Relaxed point defects in HfSn2O6 (Pnnm)

Each is one defect in a periodic cell, named by the atoms that it adds and removes. Nearby atoms may have rearranged, and its site needn't be the most stable one. Unless it was free, the lattice is the bulk crystal's, which may come from another functional.

One O vacancy (Hf14O83Sn28), relaxed in r2SCAN:
125
Lattice="0 -9.5901 -3.202 0 4.7951 -9.606 14.3764 -14.3852 0" pbc="T T T"
Sn 9.6 -14.403 -12.798
O 13.442 -18.247 -11.208
Sn 11.975 -16.795 -11.199
O 10.532 -15.33 -11.198
O 8.665 -13.467 -11.201
O 13.434 -13.46 -11.204
Hf 7.19 -11.987 -11.206
O 5.715 -10.503 -11.21
O 3.853 -8.645 -11.21
Sn 2.408 -7.18 -11.21
O 0.94 -5.732 -11.204
O 3.848 -3.854 -11.205
O 0.934 -0.942 -11.207
O 12.886 -15.889 -9.567
Sn 9.597 -14.4 -9.604
Hf 14.364 -14.403 -9.601
O 11.041 -12.934 -9.607
O 12.902 -11.073 -9.611
O 8.126 -11.049 -9.606
Sn 4.788 -9.566 -9.611
Sn 9.6 -9.603 -9.61
O 6.257 -8.117 -9.62
O 11.038 -8.131 -9.604
O 3.345 -6.256 -9.609
O 8.134 -6.249 -9.602
Hf 0 -4.794 -9.606
Sn 4.78 -4.783 -9.607
O 1.477 -3.311 -9.603
O 6.251 -3.334 -9.607
O 3.347 -1.452 -9.607
O 1.472 1.473 -9.605
O 13.428 -18.277 -7.984
Sn 11.927 -16.841 -7.968
O 10.505 -15.338 -7.989
O 8.663 -13.46 -8.008
O 13.439 -13.452 -8.004
Hf 7.182 -11.985 -8.004
Sn 11.97 -12.004 -8.009
O 5.714 -10.5 -8.006
O 10.53 -10.535 -8.013
O 8.664 -8.673 -8.013
O 3.856 -8.647 -8.006
Sn 2.414 -7.185 -8.005
Hf 7.186 -7.196 -8.008
O 0.951 -5.739 -8.015
O 5.71 -5.713 -8.005
O 3.85 -3.854 -8.006
Sn 2.418 -2.378 -8.006
O 0.945 -0.936 -8.004
O 12.908 -20.668 -6.402
O 12.903 -15.87 -6.404
O 8.12 -15.839 -6.403
Sn 9.583 -14.38 -6.403
O 6.257 -12.912 -6.393
O 11.034 -12.923 -6.404
O 12.906 -11.075 -6.41
O 3.342 -11.048 -6.401
O 8.134 -11.044 -6.407
Sn 4.779 -9.576 -6.404
Sn 9.599 -9.607 -6.415
O 1.476 -8.118 -6.404
O 6.25 -8.128 -6.403
O 11.033 -8.146 -6.418
O 3.34 -6.252 -6.403
O 8.122 -6.252 -6.409
Hf 0.027 -4.812 -6.404
Sn 4.778 -4.779 -6.405
O 1.486 -3.317 -6.405
O 6.246 -3.329 -6.403
O 3.348 -1.452 -6.404
Hf 0.007 0.001 -6.406
O 1.485 1.475 -6.406
O 13.427 -18.277 -4.822
Sn 11.929 -16.839 -4.838
O 10.506 -15.338 -4.817
O 8.67 -13.454 -4.798
O 13.442 -13.452 -4.807
Hf 7.208 -11.959 -4.792
Sn 11.978 -12.004 -4.805
O 5.716 -10.498 -4.801
O 10.556 -10.512 -4.81
O 3.852 -8.649 -4.803
O 8.689 -8.645 -4.813
Sn 2.413 -7.184 -4.802
Hf 7.185 -7.184 -4.804
O 0.95 -5.739 -4.792
O 5.713 -5.704 -4.802
O 3.853 -3.85 -4.802
Sn 2.415 -2.38 -4.804
O 0.946 -0.937 -4.806
O 12.907 -20.669 -3.196
Hf 14.374 -19.182 -3.201
O 11.032 -17.734 -3.188
O 12.887 -15.889 -3.239
O 8.124 -15.84 -3.199
Sn 4.788 -14.359 -3.202
Sn 9.599 -14.399 -3.203
Hf 14.367 -14.402 -3.208
O 6.263 -12.906 -3.202
O 11.043 -12.932 -3.206
O 3.338 -11.045 -3.205
O 8.166 -11.01 -3.203
Hf 0.005 -9.592 -3.202
Sn 4.779 -9.573 -3.201
Sn 9.669 -9.532 -3.202
O 1.484 -8.116 -3.2
O 6.251 -8.125 -3.202
O 3.347 -6.251 -3.201
Sn 4.784 -4.772 -3.2
O 1.475 -3.315 -3.206
Sn 11.974 -16.795 -1.607
O 10.532 -15.326 -1.605
O 8.676 -13.459 -1.605
O 13.435 -13.463 -1.604
Hf 7.214 -11.963 -1.612
Sn 11.975 -12.009 -1.599
O 5.718 -10.5 -1.604
O 10.556 -10.514 -1.594
O 8.69 -8.645 -1.591
Sn 2.413 -7.175 -1.6
Hf 7.184 -7.186 -1.6
O 5.715 -5.703 -1.599
O 3.85 -3.85 -1.599
Sn 2.404 -2.388 -1.6
O 0.933 -0.945 -1.605
